Relaxed surfaces of WAl3Mo4O20 (P-1)

Miller indices refer to the conventional cell with roughly a = 7.5 Å, b = 11.0 Å, c = 10.5 Å, alpha = 90.0°, beta = 105.6°, gamma = 69.7°. A slab's termination, or an adsorbate's site, needn't be the most stable one. Unless it was free, the lattice is the bulk crystal's, which may come from another functional.

A (010) slab (6 Al, 8 Mo, 40 O and 2 W atoms), relaxed in r2SCAN+U with the first 36 atoms held:
56
Lattice="7.5631 0 0 -2.5884 10.0335 0 0 0 27.3602" pbc="T T F"
O 4.197 6.672 9.56
O 1.759 1.703 9.669
W 0.325 2.831 9.811
Al 5.224 5.322 9.819
Al 2.881 7.718 9.845
Al 2.865 0.263 9.864
O 6.409 3.86 9.976
O 1.374 8.816 10.143
O -1.051 9.567 11.127
O 7.136 1.545 11.156
O 1.205 3.781 11.244
O 4.068 4.498 11.196
O 3.712 8.829 11.199
O 3.812 1.026 11.315
O -1.312 6.093 11.259
O 2.159 6.524 11.278
Mo 4.936 9.935 11.783
Mo 2.506 4.924 11.856
Mo -1.271 6.044 13.007
Mo 3.862 1.033 13.081
O 4.986 9.942 13.549
O -0.924 4.444 13.586
O 2.547 4.875 13.604
O 0.03 7.186 13.62
O 2.285 1.401 13.737
O 5.086 2.138 13.664
O 4.73 6.47 13.667
O 1.662 9.423 13.707
O -0.139 2.152 14.721
O 2.389 7.107 14.888
Al 0.958 0.671 14.999
Al 5.917 3.249 15.019
Al 3.574 5.645 15.044
W 0.91 8.137 15.053
O -0.524 9.265 15.195
O 4.601 4.296 15.304
O 5.643 0.53 6.219
O 0.639 5.834 6.238
Mo 5.607 0.549 7.899
Mo 0.508 5.725 7.909
O -1.203 5.78 8.37
O 3.903 0.788 8.458
O 6.882 1.767 8.518
O 1.047 4.031 8.506
O 3.461 9.001 8.505
O 1.523 6.963 8.691
O -0.29 4.002 16.176
O 1.916 9.201 16.346
O 7.483 0.146 16.406
O 5.335 1.967 16.356
O 0.188 6.934 16.355
O 2.436 5.185 16.493
Mo 5.778 0.387 16.964
Mo 0.726 5.24 16.955
O 5.741 0.41 18.643
O 0.596 5.133 18.626

A (010) slab with H added as an adsorbate (6 Al, 1 H, 8 Mo, 40 O and 2 W atoms, net moment 1 μB), relaxed in r2SCAN+U with the first 16 atoms held:
57
Lattice="7.5631 0 0 -2.5884 10.0335 0 0 0 27.3602" pbc="T T F"
O 5.643 0.53 6.218
O 0.639 5.834 6.237
Mo 5.607 0.549 7.898
Mo 0.508 5.725 7.908
O -1.203 5.78 8.369
O 3.903 0.788 8.457
O 6.882 1.767 8.517
O 1.047 4.031 8.506
O 3.461 9.001 8.504
O 1.523 6.963 8.69
O 4.197 6.672 9.559
O 1.759 1.703 9.668
W 0.325 2.831 9.81
Al 5.224 5.322 9.818
Al 2.881 7.718 9.844
Al 2.865 0.263 9.863
O 6.354 3.817 9.959
O 1.313 8.767 10.177
O -1.227 9.363 10.457
O 3.943 4.345 10.838
O 7.182 1.441 11.202
O 3.622 8.765 11.249
O 1.105 3.744 11.322
O -1.358 6.015 11.344
O 2.176 6.449 11.306
O 3.646 0.909 11.42
Mo 5.008 9.776 11.539
Mo 2.516 4.82 11.742
Mo -1.144 6.051 13.098
Mo 3.969 1.023 13.175
O -2.085 9.627 13.241
O 5.149 2.245 13.541
O 2.732 4.664 13.479
O -0.726 4.462 13.698
O 0.145 7.223 13.665
O 4.866 6.403 13.807
O 1.882 9.482 13.855
O 2.458 1.419 13.992
H 0.568 2.62 14.018
O 0.061 2.048 14.606
Al 1.008 0.455 14.767
Al 3.539 5.412 14.942
O 2.54 7.003 14.909
Al 6.059 3.206 15.093
W 1.083 8.079 15.21
O -0.315 9.269 15.289
O 4.761 4.313 15.368
O 4.883 9.921 16.086
O 5.437 1.813 16.199
O 2.353 4.881 16.294
O -0.381 3.921 16.432
O 0.327 6.855 16.415
O 2.039 9.032 16.565
Mo 5.933 0.282 16.901
Mo 0.767 5.111 17.029
O 6.18 0.45 18.555
O 0.882 5.037 18.705

A (010) slab with H added as an adsorbate (6 Al, 1 H, 8 Mo, 40 O and 2 W atoms, net moment 1 μB), relaxed in r2SCAN+U with the first 16 atoms held:
57
Lattice="7.5631 0 0 -2.5884 10.0335 0 0 0 27.3602" pbc="T T F"
O 5.643 0.53 6.218
O 0.639 5.834 6.237
Mo 5.607 0.549 7.898
Mo 0.508 5.725 7.908
O -1.203 5.78 8.369
O 3.903 0.788 8.457
O 6.882 1.767 8.517
O 1.047 4.031 8.506
O 3.461 9.001 8.504
O 1.523 6.963 8.69
O 4.197 6.672 9.559
O 1.759 1.703 9.668
W 0.325 2.831 9.81
Al 5.224 5.322 9.818
Al 2.881 7.718 9.844
Al 2.865 0.263 9.863
O 6.353 3.816 9.956
O 1.311 8.765 10.175
O -1.224 9.368 10.477
O 3.939 4.344 10.833
O 7.179 1.444 11.201
O 3.62 8.768 11.249
O 1.1 3.746 11.323
O 2.175 6.449 11.307
O 3.657 0.908 11.418
O -1.361 6.006 11.351
Mo 5.003 9.782 11.549
Mo 2.513 4.818 11.738
Mo -1.146 6.054 13.104
Mo 3.974 1.025 13.173
O -2.108 9.644 13.256
O 5.155 2.246 13.543
O 2.729 4.655 13.474
O -0.722 4.472 13.723
O 0.138 7.236 13.659
O 4.863 6.404 13.811
O 1.882 9.484 13.858
O 2.458 1.418 13.982
H 0.612 2.666 14.108
O 0.071 2.068 14.636
Al 1.011 0.463 14.776
Al 3.525 5.408 14.939
O 2.532 6.998 14.909
Al 6.051 3.21 15.096
W 1.079 8.081 15.21
O -0.316 9.275 15.296
O 4.75 4.314 15.369
O 4.883 9.925 16.096
O 5.428 1.809 16.198
O 2.325 4.869 16.275
O 0.314 6.858 16.41
O -0.41 3.928 16.46
O 2.041 9.026 16.565
Mo 5.929 0.282 16.904
Mo 0.751 5.117 17.03
O 6.169 0.453 18.558
O 0.89 5.056 18.705

A (010) slab (6 Al, 8 Mo, 40 O and 2 W atoms), relaxed in r2SCAN+U with the first 16 atoms held:
56
Lattice="7.5631 0 0 -2.5884 10.0335 0 0 0 27.3602" pbc="T T F"
O 5.643 0.53 6.218
O 0.639 5.834 6.237
Mo 5.607 0.549 7.898
Mo 0.508 5.725 7.908
O -1.203 5.78 8.369
O 3.903 0.788 8.457
O 6.882 1.767 8.517
O 1.047 4.031 8.506
O 3.461 9.001 8.504
O 1.523 6.963 8.69
O 4.197 6.672 9.559
O 1.759 1.703 9.668
W 0.325 2.831 9.81
Al 5.224 5.322 9.818
Al 2.881 7.718 9.844
Al 2.865 0.263 9.863
O 6.352 3.815 9.958
O 1.313 8.768 10.182
O -1.234 9.358 10.431
O 3.945 4.349 10.842
O 7.181 1.437 11.201
O 3.618 8.766 11.245
O 1.107 3.748 11.316
O -1.337 6.013 11.339
O 2.176 6.445 11.303
O 3.613 0.913 11.439
Mo 5.01 9.771 11.526
Mo 2.517 4.818 11.749
Mo -1.114 6.038 13.089
Mo 3.926 1.051 13.192
O -2.063 9.596 13.22
O 5.089 2.292 13.54
O 2.758 4.687 13.483
O -0.717 4.439 13.687
O 0.192 7.198 13.663
O 4.905 6.416 13.796
O 1.876 9.518 13.865
O 2.403 1.433 14.008
O -0.061 1.914 14.689
Al 1.021 0.407 14.751
Al 3.562 5.435 14.942
O 2.583 7.03 14.916
Al 6.072 3.247 15.062
W 1.102 8.075 15.201
O -0.315 9.24 15.287
O 4.799 4.364 15.389
O 4.884 9.876 16.077
O 5.44 1.841 16.182
O 2.389 4.903 16.3
O -0.337 3.918 16.397
O 0.362 6.858 16.418
O 2.041 9.061 16.557
Mo 5.936 0.3 16.877
Mo 0.795 5.108 17.021
O 6.172 0.458 18.532
O 0.896 5.014 18.697
